Relaxed structures: amorphous SiO2/HfO2 with an oxide layer of 50% B and 50% Sn

Each slab has the added oxide between SiO2 below and HfO2 above. Learned potentials melted, quenched and relaxed it. DFT then relaxed only its middle, for up to 12 steps.

A slab (B4Hf24O110Si24Sn4), relaxed in r2SCAN:
166
Lattice="10.5 0 0 0 10.5 0 0 0 29" pbc="T T F"
O 3.106 8.949 5.356
O 0.48 10.253 5.385
O 5.95 8.423 5.507
O 4.925 0.256 5.837
O 8.492 9.428 5.944
Si 4.584 9.181 6.034
O 8.967 1.576 6.085
Si 1.683 9.349 6.079
O 7.892 6.78 6.182
Si 9.61 0.079 6.263
Si 7.364 8.308 6.351
O 0.907 7.991 6.473
O 6.48 2.259 6.6
O 8.209 4.13 6.776
O 10.202 5.732 6.895
Si 5.309 1.259 7.041
Si 8.014 2.541 7.008
Si 8.597 5.654 7.126
O 3.987 2.076 7.409
O 2.145 10.183 7.391
Si 0.682 6.831 7.551
O 4.511 8.769 7.628
O 10.131 0.107 7.821
O 2.105 6.207 7.923
O 7.072 8.589 7.935
O 5.833 0.377 8.304
Si 1.116 0.447 8.384
O 1.533 2.036 8.369
O 8.243 2.182 8.579
Si 3.064 2.583 8.607
Si 5.747 9.278 8.573
O 3.358 4.165 8.675
O 8.265 6.064 8.676
O 0.012 7.313 8.956
Si 2.675 5.5 9.242
Si 9.492 6.227 9.733
O 3.957 6.511 9.71
O 1.266 10.395 9.89
O 3.647 1.993 10.032
O 10.113 4.711 9.953
Si 8.3 1.758 10.137
O 5.708 9.159 10.179
O 7.926 0.188 10.346
O 9.835 2.1 10.542
O 1.891 5.903 10.631
O 1.632 3.241 10.89
Si 0.041 3.499 10.955
Si 3.12 6.997 11.013
O 2.642 8.519 11.105
O 9.009 6.771 11.165
Si 1.393 9.545 11.242
Si 6.753 9.904 11.198
O 7.402 2.572 11.271
Si 3.086 2.724 11.358
O 0.049 8.748 11.584
O 3.978 4.021 11.769
O 6.07 0.557 12.139
O 7.317 8.802 12.185
Si 9.852 7.514 12.346
O 3.8 6.571 12.422
O 10.247 3.819 12.501
O 1.605 10.487 12.531
Si 6.81 1.908 12.648
O 3.059 1.837 12.686
O 0.467 6.418 12.828
Si 3.786 5.048 12.985
B 2.221 0.93 13.267
O 8.149 1.595 13.633
O 5.873 2.78 13.596
O 9.164 7.894 13.738
O 2.312 4.84 13.769
O 7.999 4.784 14.105
Hf 7.243 8.316 14.115
O 5.301 8.923 14.139
Sn 9.386 3.417 14.175
Si 0.968 5.766 14.181
O 4.681 4.986 14.319
O 1.991 1.033 14.613
B 4.31 8.69 14.965
B 7.201 5.315 15.06
O 6.853 6.611 15.058
O 0.128 4.748 15.172
O 1.677 6.779 15.202
O 3.247 9.421 15.35
O 10.031 2.116 15.49
Sn 5.384 2.957 15.531
Hf 8.473 0.896 15.596
O 4.533 1.195 15.615
O 4.327 7.389 15.644
Si 3.082 0.51 15.728
Hf 3.214 5.634 15.702
O 7.682 9.534 15.654
O 6.697 4.519 16.095
O 3.539 3.67 16.193
O 7.311 2.164 16.345
B 5.162 7.017 16.668
O 2.415 0.588 17.21
O 4.756 5.856 17.309
O 5.956 7.795 17.386
O 9.19 0.076 17.502
O 8.996 5.218 17.578
O 2.126 5.41 17.581
O 9.098 7.965 17.637
O 5.942 0.05 17.708
Hf 0.319 4.236 17.678
O 5.473 3.051 17.842
O 1.895 8.288 17.792
Hf 7.51 3.754 17.947
Hf 7.337 9.183 17.858
Sn 0.171 9.088 18.069
Hf 3.568 3.819 18.241
O 9.453 2.837 18.262
O 1.683 2.906 18.396
Hf 2.334 1.008 19.142
Hf 5.551 1.249 19.167
Hf 8.988 6.547 19.178
Hf 2.09 6.836 19.207
Sn 9.002 1.19 19.269
Hf 5.481 6.67 19.275
O 7.32 2.307 19.414
O 7.284 7.69 19.435
O 0.362 0.121 19.522
O 3.823 2.336 19.538
O 7.235 5.102 19.516
O 0.311 5.172 19.495
O 3.863 7.676 19.5
O 0.206 7.732 19.638
O 3.907 5.149 19.688
O 7.582 10.265 19.659
O 3.895 10.401 19.693
O 2.106 1.023 21.307
O 5.607 1.022 21.311
O 9.107 1.023 21.311
O 2.108 6.274 21.317
O 5.607 6.27 21.314
O 9.111 6.274 21.313
O 2.111 3.747 21.506
O 5.61 3.744 21.508
O 9.111 3.747 21.511
O 2.111 8.995 21.509
O 5.611 8.994 21.505
O 9.109 8.995 21.507
Hf 0.36 4.862 21.798
Hf 3.861 4.861 21.796
Hf 7.36 4.859 21.796
Hf 0.359 10.11 21.792
Hf 3.861 10.108 21.791
Hf 7.361 10.11 21.794
Hf 2.11 2.272 22.893
Hf 5.609 2.272 22.897
Hf 9.11 2.272 22.897
Hf 2.109 7.524 22.901
Hf 5.609 7.523 22.898
Hf 9.109 7.523 22.898
O 0.359 0.977 23.264
O 3.859 0.976 23.262
O 7.36 0.976 23.268
O 0.362 3.417 23.321
O 3.86 3.418 23.321
O 7.358 3.417 23.323
O 0.359 6.228 23.272
O 3.861 6.227 23.27
O 7.36 6.227 23.267
O 0.359 8.671 23.321
O 3.861 8.669 23.322
O 7.358 8.668 23.322

A slab (B4Hf24O110Si24Sn4), relaxed in r2SCAN:
166
Lattice="10.5 0 0 0 10.5 0 0 0 29" pbc="T T F"
O 5.563 3.87 5.211
O 8.309 4.967 5.225
O 2.836 3.386 5.445
O 0.028 6.51 5.485
O 0.514 9.245 5.601
O 0.252 3.848 5.709
O 1.137 1.319 5.903
Si 7.028 4.199 5.913
Si 9.777 5.136 5.947
O 6.629 0.207 6.106
O 9.182 0.542 6.124
O 7.637 2.713 6.121
Si 4.324 3.213 6.087
O 4.456 1.588 6.216
Si 1.472 2.885 6.182
Si 0.607 7.782 6.315
O 4.326 9.26 6.265
Si 0.201 0.11 6.436
Si 7.81 1.194 6.621
O 2.194 7.564 6.633
Si 5.103 0.162 6.657
O 6.644 5.121 7.208
Si 3.623 8.075 7.204
O 4.559 6.758 7.417
O 4.365 4.037 7.51
O 9.522 5.233 7.534
O 10.154 7.907 7.638
O 1.792 2.909 7.773
Si 5.218 5.362 7.976
O 0.399 10.289 8.057
O 7.838 1.337 8.223
O 5.194 0.178 8.265
O 3.38 8.829 8.629
Si 10.381 8.952 8.87
Si 9.463 4.643 9.078
Si 1.816 3.641 9.225
O 8.093 3.766 9.283
Si 4.335 9.874 9.381
Si 7.393 2.29 9.528
O 0.198 3.649 9.512
O 5.476 5.297 9.521
O 2.235 5.173 9.688
O 5.744 2.326 9.761
O 9.122 9.443 9.766
O 0.787 8.104 9.905
O 2.997 2.905 10.047
O 3.593 0.547 10.143
O 9.605 5.948 10.068
Si 4.271 1.989 10.465
O 5.185 9.084 10.47
Si 0.03 7.018 10.884
O 8.006 1.805 10.959
Si 5.382 5.927 10.968
O 3.898 6.54 11.188
O 6.524 7.026 11.196
Si 2.543 5.619 11.258
Si 8.952 9.338 11.384
Si 6.092 8.523 11.646
O 7.394 9.424 11.708
O 1.21 6.38 11.758
O 9.588 7.928 11.858
O 5.692 4.698 11.976
O 4.443 1.988 12.062
O 9.446 0.107 12.261
O 2.866 4.571 12.418
Si 8.422 1.385 12.465
O 1.418 2.176 13.056
O 5.468 8.47 13.124
Sn 3.249 2.878 13.297
B 5.514 4.764 13.296
O 7.057 1.244 13.378
O 9.328 2.396 13.354
O 5.12 3.69 14.047
Si 0.25 2.407 14.126
O 5.736 5.847 14.128
O 9.552 6.454 14.709
Sn 6.124 7.692 14.796
Si 6.923 0.907 14.961
O 0.337 3.771 14.983
O 3.131 2.571 15.228
O 5.768 10.238 15.183
O 8.314 0.193 15.278
B 9.273 7.636 15.256
O 0.492 1.241 15.354
O 7.77 4.459 15.481
O 7.925 8.029 15.597
O 4.419 8.392 15.646
O 10.278 8.474 15.7
B 4.552 9.79 15.656
Hf 5.944 4.436 15.826
O 6.643 2.12 16.023
Sn 9.633 4.926 16.006
O 3.562 0.016 16.152
Sn 9.833 10.327 16.382
Hf 2.289 1.457 16.542
O 6.021 6.479 16.608
O 3.372 5.441 16.803
O 1.003 5.628 16.975
B 2.155 4.862 17.062
O 9.115 6.349 17.46
Hf 4.097 7.245 17.523
O 1.009 10.374 17.479
O 2.051 3.526 17.558
O 9.125 3.768 17.723
O 5.925 3.897 17.765
O 5.755 8.671 17.924
O 8.904 0.965 17.954
Hf 7.469 2.475 17.955
Hf 0.374 7.462 18.047
Hf 7.516 7.579 17.994
O 9.225 8.873 18.016
O 2.346 8.108 18.058
O 2.969 1.223 18.544
O 6.296 1.192 18.904
O 4.604 6.398 19.177
O 7.373 6.12 19.341
Hf 2.141 9.983 19.28
Hf 9.243 4.938 19.41
Hf 2.086 2.808 19.495
Hf 5.636 4.809 19.534
Hf 5.772 9.96 19.482
Hf 9.553 10.369 19.538
O 0.089 6.378 19.577
O 0.713 1.021 19.823
O 7.512 3.56 19.881
O 0.46 8.92 19.855
O 7.533 9.056 19.882
O 3.928 9.273 19.933
O 3.929 3.585 19.972
O 0.356 3.674 19.98
O 2.207 4.893 21.606
O 5.706 4.892 21.606
O 9.209 4.897 21.612
O 2.198 10.142 21.592
O 5.703 10.14 21.592
O 9.202 10.144 21.593
O 2.202 2.366 21.797
O 5.705 2.365 21.794
O 9.205 2.369 21.8
O 2.207 7.613 21.789
O 5.705 7.611 21.79
O 9.206 7.615 21.798
Hf 0.455 3.484 22.093
Hf 3.955 3.481 22.086
Hf 7.455 3.483 22.091
Hf 0.457 8.731 22.074
Hf 3.956 8.729 22.072
Hf 7.454 8.729 22.076
Hf 2.202 0.891 23.18
Hf 5.703 0.891 23.179
Hf 9.202 0.891 23.182
Hf 2.208 6.146 23.187
Hf 5.706 6.145 23.188
Hf 9.208 6.148 23.194
O 0.45 10.096 23.549
O 3.953 10.098 23.544
O 7.452 10.096 23.548
O 0.453 2.038 23.615
O 3.953 2.039 23.609
O 7.452 2.038 23.613
O 3.958 4.849 23.561
O 7.456 4.85 23.566
O 0.463 4.85 23.569
O 0.46 7.294 23.608
O 3.956 7.294 23.608
O 7.454 7.293 23.609

A slab (B4Hf24O110Si24Sn4), relaxed in r2SCAN:
166
Lattice="10.5 0 0 0 10.5 0 0 0 29" pbc="T T F"
O 8.124 0.929 5.261
O 7.974 6.078 5.405
O 0.269 1.223 5.533
O 9.106 3.44 5.462
O 7.489 8.835 5.479
O 5.513 0.102 5.575
Si 9.298 1.867 5.9
Si 7.098 10.354 5.923
O 2.879 0.58 6.074
O 4.642 2.486 6.166
Si 8.251 4.642 6.184
O 5.643 7.14 6.199
Si 7.268 7.373 6.159
O 1.047 9.253 6.338
O 6.774 4.021 6.384
O 4.247 4.987 6.421
Si 1.318 0.357 6.454
Si 4.408 0.924 6.458
O 2.831 7.26 6.518
Si 4.265 6.544 6.841
Si 5.257 3.793 6.853
Si 1.547 7.996 7.244
O 7.22 0.104 7.535
O 9.171 1.807 7.52
O 0.276 7.023 7.527
O 9.016 5.047 7.573
O 8.074 7.434 7.592
O 4.71 0.629 8.048
O 1.049 0.831 7.991
Si 9.333 6.546 8.147
O 5.75 8.758 8.352
O 5.366 3.629 8.465
O 4.401 6.579 8.463
Si 6.03 10.327 8.589
Si 10.263 1.562 8.672
O 2.059 8.61 8.652
O 2.837 3.448 9.025
O 0.221 2.967 9.292
Si 5.066 7.71 9.39
Si 4.339 3.24 9.669
O 9.525 6.707 9.749
O 9.754 0.584 9.842
Si 1.574 3.397 10.035
O 6.491 0.168 10.076
Si 2.372 8.75 10.207
O 4.35 1.734 10.315
O 3.937 8.417 10.309
O 6.141 7.212 10.495
O 1.297 4.754 10.808
O 1.331 7.743 10.934
O 2.236 10.212 10.881
Si 10.213 7.434 11.038
O 4.489 4.063 11.102
O 9.475 8.869 11.233
O 1.888 2.299 11.253
Si 9.542 10.478 11.317
Si 6.681 0.216 11.686
Si 1.746 0.826 11.93
O 8.225 0.592 11.966
Si 6.066 7.696 12.043
Sn 4.292 2.368 12.211
O 6.438 9.23 12.246
O 0.238 0.446 12.324
O 10.153 6.513 12.355
O 5.855 1.265 12.56
Hf 1.041 5.143 12.702
O 4.587 7.5 12.662
O 7.116 6.8 12.9
O 2.895 5.54 13.235
O 2.69 1.021 13.283
O 6.915 4.167 13.517
O 0.583 3.48 13.645
Si 3.939 6.612 13.829
Si 6.756 5.693 13.99
O 4.514 3.07 14.07
O 5.226 5.899 14.549
B 10.143 9.435 14.848
O 9.294 10.488 14.789
O 0.763 5.683 14.949
O 3.101 7.551 14.856
O 1.07 9.649 14.918
O 9.829 8.152 14.974
Hf 6.745 3.065 15.145
O 8.703 2.63 15.232
O 6.306 1.141 15.308
B 3.952 3.151 15.287
O 7.729 5.64 15.338
Hf 2.219 0.749 15.403
Hf 1.212 7.487 15.421
O 2.642 2.848 15.603
Sn 0.727 3.794 15.573
Si 9.351 1.27 15.759
O 4.087 0.396 15.861
O 0.434 1.765 15.894
B 5.428 0.529 16.093
O 4.875 3.402 16.26
O 6.853 7.523 16.364
B 7.646 6.421 16.457
O 7.154 3.654 17.14
O 8.834 0.815 17.209
O 5.885 0.063 17.349
O 1.337 7.383 17.375
O 0.757 4.389 17.484
O 1.642 0.2 17.556
O 8.326 6.03 17.624
Sn 6.428 8.649 17.885
O 4.732 5.522 17.958
Hf 5.402 3.7 18.227
O 4.495 8.675 18.43
O 8.32 8.868 18.518
O 4.214 2.129 18.701
Hf 8.386 3.683 18.74
Hf 1.333 8.75 18.844
Hf 1.189 5.707 19.009
Hf 4.653 0.297 19.125
Hf 8.347 0.469 19.07
O 7.224 2.117 19.129
Sn 1.075 1.179 19.225
O 9.882 2.198 19.256
Hf 4.435 6.76 19.38
Hf 8.472 6.936 19.412
O 6.448 7.307 19.479
O 10.418 7.458 19.462
O 2.542 7.411 19.581
O 10.322 10.129 19.636
O 6.774 4.588 19.651
O 2.877 4.878 19.73
O 9.803 4.975 19.7
O 2.751 10.224 19.743
O 6.469 10.135 19.755
O 1.243 0.807 21.345
O 4.743 0.814 21.342
O 8.243 0.814 21.344
O 1.247 6.057 21.349
O 4.744 6.065 21.347
O 8.242 6.066 21.349
O 1.245 3.531 21.54
O 4.744 3.539 21.542
O 8.247 3.54 21.537
O 1.243 8.781 21.53
O 4.744 8.787 21.544
O 8.243 8.788 21.542
Hf 2.994 4.652 21.832
Hf 6.495 4.657 21.828
Hf 9.997 4.654 21.831
Hf 2.992 9.901 21.823
Hf 6.493 9.904 21.829
Hf 9.994 9.903 21.825
Hf 1.243 2.063 22.93
Hf 4.742 2.066 22.928
Hf 8.244 2.07 22.926
Hf 1.244 7.318 22.928
Hf 4.743 7.316 22.933
Hf 8.243 7.319 22.933
O 2.992 0.771 23.296
O 6.491 0.776 23.299
O 9.992 0.773 23.297
O 2.996 6.024 23.303
O 6.492 6.025 23.301
O 9.994 6.026 23.302
O 2.991 3.213 23.36
O 6.496 3.216 23.352
O 9.994 3.215 23.357
O 2.988 8.466 23.355
O 6.494 8.467 23.361
O 9.997 8.468 23.353

A slab (B4Hf24O110Si24Sn4), relaxed in r2SCAN:
166
Lattice="10.5 0 0 0 10.5 0 0 0 29" pbc="T T F"
O 7.371 4.934 5.283
O 4.651 5.591 5.255
O 1.428 1.684 5.531
O 9.384 2.866 5.525
O 2.756 3.813 5.492
O 6.246 7.569 5.47
O 9.777 0.232 5.795
Si 6.162 5.963 5.773
O 4.251 1.66 5.957
Si 10.389 1.69 6.099
O 6.855 2.518 6.135
Si 8.045 3.649 6.112
Si 3.29 5.213 6.074
O 2.093 6.323 6.086
O 6.211 10.37 6.096
Si 2.782 2.344 6.179
O 8.3 8.687 6.243
O 0.492 8.458 6.433
Si 6.706 8.83 6.416
Si 5.757 1.38 6.571
Si 9.676 9.382 6.679
Si 1.117 7.121 7.125
O 6.214 5.723 7.378
O 8.59 4.231 7.552
O 3.717 4.89 7.604
O 10.267 6.33 7.611
O 10.495 1.789 7.731
O 2.528 2.356 7.798
O 6.161 8.542 7.913
O 5.701 1.542 8.183
O 9.468 9.701 8.249
O 0.676 4.146 8.415
Si 9.78 4.975 8.377
Si 5.046 5.304 8.41
O 2.06 7.514 8.396
Si 1.121 2.605 8.572
O 5.351 3.979 9.32
O 4.916 6.627 9.271
O 3.463 10.024 9.298
Si 2.255 8.87 9.403
Si 5.555 2.372 9.53
Si 5.972 7.856 9.462
O 1.037 9.913 9.486
Si 9.954 10.112 9.718
O 9.161 5.237 9.801
O 9.414 1.124 10.055
O 1.365 2.417 10.168
O 4.395 1.576 10.312
O 6.972 2.222 10.276
O 7.323 7.391 10.287
B 3.599 0.446 10.363
O 5.114 8.502 10.725
O 2.458 8.106 10.804
Si 8.357 1.914 10.988
O 9.523 9.219 10.976
Si 9.561 4.798 11.291
O 2.907 0.32 11.53
Si 1.552 3.318 11.517
O 8.994 3.297 11.541
O 0.649 4.674 11.486
Si 3.865 7.768 11.532
O 3.051 3.897 11.651
O 3.808 6.155 11.682
Si 7.67 7.004 11.874
O 8.975 6.038 12.125
B 3.708 4.934 12.225
O 8.057 0.91 12.258
O 6.485 5.986 12.398
O 1.109 2.446 12.811
O 7.857 8.26 12.88
Sn 9.225 9.7 12.884
O 6.664 3.27 13.028
O 3.777 8.465 12.98
Sn 2.516 9.956 13.229
Si 6.097 4.74 13.348
O 4.451 4.647 13.379
O 0.603 9.727 13.488
Hf 7.094 1.578 14.017
O 2.618 1.158 14.434
Si 1.528 2.478 14.402
O 8.631 0.225 14.554
O 5.559 0.555 14.551
O 2.109 3.945 14.791
O 6.333 4.982 14.927
O 3.156 6.45 15.194
O 9.747 5.159 15.285
O 3.286 9.249 15.311
O 0.333 2.084 15.398
O 7.937 2.581 15.608
O 0.772 7.731 15.635
Hf 4.12 4.601 15.78
Hf 4.129 0.797 15.928
O 4.347 2.673 15.887
Hf 1.057 5.809 15.909
Hf 8.055 4.679 16.039
Si 3.782 7.736 15.966
O 5.375 7.348 16.067
Sn 9.335 1.145 16.264
Sn 1.54 9.17 16.721
B 6.487 7.414 16.918
O 7.507 6.501 17.026
O 2.568 4.864 17.134
O 10.337 10.075 17.112
O 7.861 10.369 17.161
O 2.49 0.392 17.338
O 5.508 0.165 17.412
O 5.375 4.736 17.358
O 3.014 7.946 17.4
B 6.637 9.847 17.369
O 6.522 8.533 17.701
O 8.752 4.282 17.841
O 0.392 6.011 17.815
O 9.296 1.68 18.273
O 4.291 2.493 18.935
O 1.438 2.909 18.933
Hf 9.045 6.194 18.937
O 9.237 8.106 18.906
Hf 9.097 10.034 18.948
Hf 1.798 4.814 18.963
Hf 5.4 4.193 19.189
Hf 2.072 1.101 19.263
Hf 5.486 0.979 19.386
O 6.836 2.609 19.405
Hf 8.734 3.152 19.483
O 0.414 0.006 19.766
O 3.735 0.058 19.843
O 3.655 5.031 19.789
O 7.377 5.083 19.785
O 7.25 10.405 19.789
O 10.351 4.848 19.875
O 5.453 1.26 21.449
O 8.962 1.263 21.447
O 8.96 6.513 21.449
O 1.958 1.261 21.455
O 1.959 6.51 21.451
O 5.456 6.511 21.451
O 1.957 3.988 21.645
O 5.454 3.989 21.64
O 8.956 3.991 21.642
O 1.959 9.236 21.643
O 5.455 9.239 21.647
O 8.959 9.243 21.643
Hf 0.206 5.107 21.934
Hf 3.705 5.108 21.936
Hf 7.205 5.108 21.934
Hf 0.21 10.359 21.936
Hf 3.706 10.357 21.94
Hf 7.207 10.356 21.934
Hf 1.956 2.523 23.036
Hf 5.455 2.522 23.03
Hf 8.956 2.521 23.029
Hf 1.957 7.772 23.034
Hf 5.456 7.771 23.035
Hf 8.958 7.774 23.031
O 0.207 1.233 23.406
O 3.708 1.234 23.409
O 7.207 1.233 23.4
O 0.207 6.484 23.403
O 3.706 6.483 23.406
O 7.208 6.483 23.403
O 0.204 3.674 23.46
O 3.706 3.675 23.462
O 7.204 3.672 23.456
O 0.207 8.926 23.46
O 3.705 8.924 23.467
O 7.207 8.924 23.46

A slab (B4Hf24O110Si24Sn4), relaxed in r2SCAN:
166
Lattice="10.5 0 0 0 10.5 0 0 0 29" pbc="T T F"
O 0.847 8.879 5.126
O 0.932 1.259 5.342
O 0.265 6.257 5.453
O 2.784 7.264 5.468
Si 1.23 7.497 5.896
O 1.045 3.868 6.047
Si 0.783 10.255 5.977
O 8.918 4.305 6.115
O 5.348 8.243 6.078
O 4.71 5.647 6.206
Si 4.135 7.156 6.325
Si 10.377 4.962 6.36
Si 1.398 2.364 6.471
O 9.794 10.191 6.574
O 8.168 1.87 6.697
O 2.973 2.084 6.772
O 4.761 0.127 6.863
O 6.418 3.913 6.893
O 2.071 10.156 6.996
Si 7.937 3.423 7.07
Si 5.804 9.42 7.147
O 7.31 9.97 7.078
Si 8.584 0.428 7.321
Si 3.33 0.616 7.402
Si 5.347 4.935 7.522
O 1.03 7.616 7.526
O 0.608 2.029 7.852
O 10.328 5.417 7.922
O 3.703 7.353 7.884
O 4.253 4.157 8.431
O 5.888 6.121 8.544
O 8.192 3.64 8.644
Si 0.256 6.779 8.691
O 5.713 8.797 8.65
O 9.165 0.664 8.842
Si 4.938 7.411 8.941
O 3.46 0.611 9.009
Si 10.452 1.581 9.285
O 9.536 7.621 9.326
O 1.265 6.311 9.821
Si 3.938 3.873 10.016
O 1.099 0.836 10.181
O 9.948 2.83 10.235
Si 8.707 3.903 10.168
Si 2.72 0.993 10.37
O 3.039 2.595 10.472
O 8.946 5.46 10.527
O 4.746 7.339 10.506
O 5.375 3.721 10.705
O 3.292 5.145 10.741
Si 8.957 7.109 10.775
O 7.456 7.725 10.969
Si 2.068 6.07 11.172
O 7.674 3.491 11.422
O 3.314 10.492 11.51
Si 5.976 7.432 11.572
Si 6.275 4.284 11.9
O 2.34 7.461 11.925
O 9.932 7.539 11.958
O 6.188 5.894 12.124
O 1.202 5.203 12.268
O 5.422 8.709 12.426
O 9.45 0.183 12.61
Si 4.274 9.87 12.7
O 9.659 3.709 12.988
O 5.078 0.693 13.211
B 0.12 0.043 13.302
Hf 8.9 1.939 13.338
O 5.895 3.654 13.329
Sn 0.929 7.633 13.316
Si 0.265 4.712 13.468
O 0.721 1.288 13.588
O 0.597 9.445 13.921
O 3.407 9.383 13.964
O 10.079 6.064 14.138
O 7.261 1.477 14.278
B 5.003 3.733 14.374
Si 5.732 1.178 14.596
O 4.185 4.748 14.63
O 1.16 4.083 14.683
O 2.194 7.006 14.738
O 4.984 2.563 15.157
O 9.492 2.149 15.287
Hf 1.197 2.054 15.385
Hf 2.65 5.383 15.75
O 5.5 0.111 15.824
O 3.014 0.998 15.762
O 5.001 7.782 15.844
O 8.139 4.214 15.91
O 7.973 7.247 15.888
Hf 3.751 9.331 15.893
Sn 9.271 5.825 16.019
O 2.684 3.192 16.428
B 3.519 2.088 16.495
Si 8.56 2.764 16.508
O 0.694 6.078 16.677
O 0.557 0.896 16.785
Sn 6.538 7.942 17.016
O 7.315 1.979 17.248
O 3.501 5.835 17.494
O 2.412 9.201 17.507
O 7.509 9.596 17.603
O 4.264 1.815 17.671
O 9.552 2.844 17.779
Hf 6.038 0.55 18.026
O 4.963 9.267 17.955
O 9.219 5.721 18.087
O 10.125 8.765 18.118
Hf 0.848 10.374 18.31
Hf 0.469 6.894 18.502
O 7.141 7.388 18.931
O 1.51 2.667 19.122
O 1.379 5.055 19.233
Hf 8.505 2.31 19.416
B 0.829 3.804 19.392
Hf 3.396 5.731 19.433
Hf 3.527 9.037 19.378
Hf 8.53 9.229 19.373
Sn 3.364 2.041 19.543
O 2.099 7.502 19.5
O 2.306 0.234 19.63
O 7.392 0.562 19.57
O 7.364 3.9 19.577
Hf 8.063 5.745 19.632
O 9.892 0.313 19.799
O 4.768 0.512 19.887
O 4.21 3.874 19.903
O 10.074 3.763 20.018
O 4.581 7.317 19.986
O 9.596 7.301 20.052
O 3.396 2.132 21.621
O 8.643 2.13 21.617
O 3.391 5.624 21.623
O 8.64 5.624 21.625
O 3.394 9.123 21.624
O 8.643 9.121 21.623
O 0.669 2.127 21.818
O 5.92 2.125 21.813
O 0.666 5.626 21.826
O 5.918 5.624 21.82
O 0.669 9.123 21.821
O 5.919 9.124 21.818
Hf 4.807 0.375 22.107
Hf 10.057 0.375 22.104
Hf 4.803 3.874 22.106
Hf 10.053 3.875 22.11
Hf 4.804 7.373 22.107
Hf 10.054 7.375 22.113
Hf 2.141 2.126 23.205
Hf 7.391 2.126 23.201
Hf 2.14 5.624 23.21
Hf 7.389 5.623 23.208
Hf 2.14 9.123 23.208
Hf 7.389 9.123 23.206
O 0.994 0.376 23.631
O 3.434 0.377 23.576
O 6.244 0.377 23.631
O 8.682 0.377 23.572
O 0.991 3.873 23.637
O 3.432 3.874 23.579
O 6.241 3.873 23.631
O 8.682 3.874 23.581
O 0.991 7.377 23.641
O 3.431 7.374 23.578
O 6.241 7.375 23.634
O 8.681 7.375 23.583
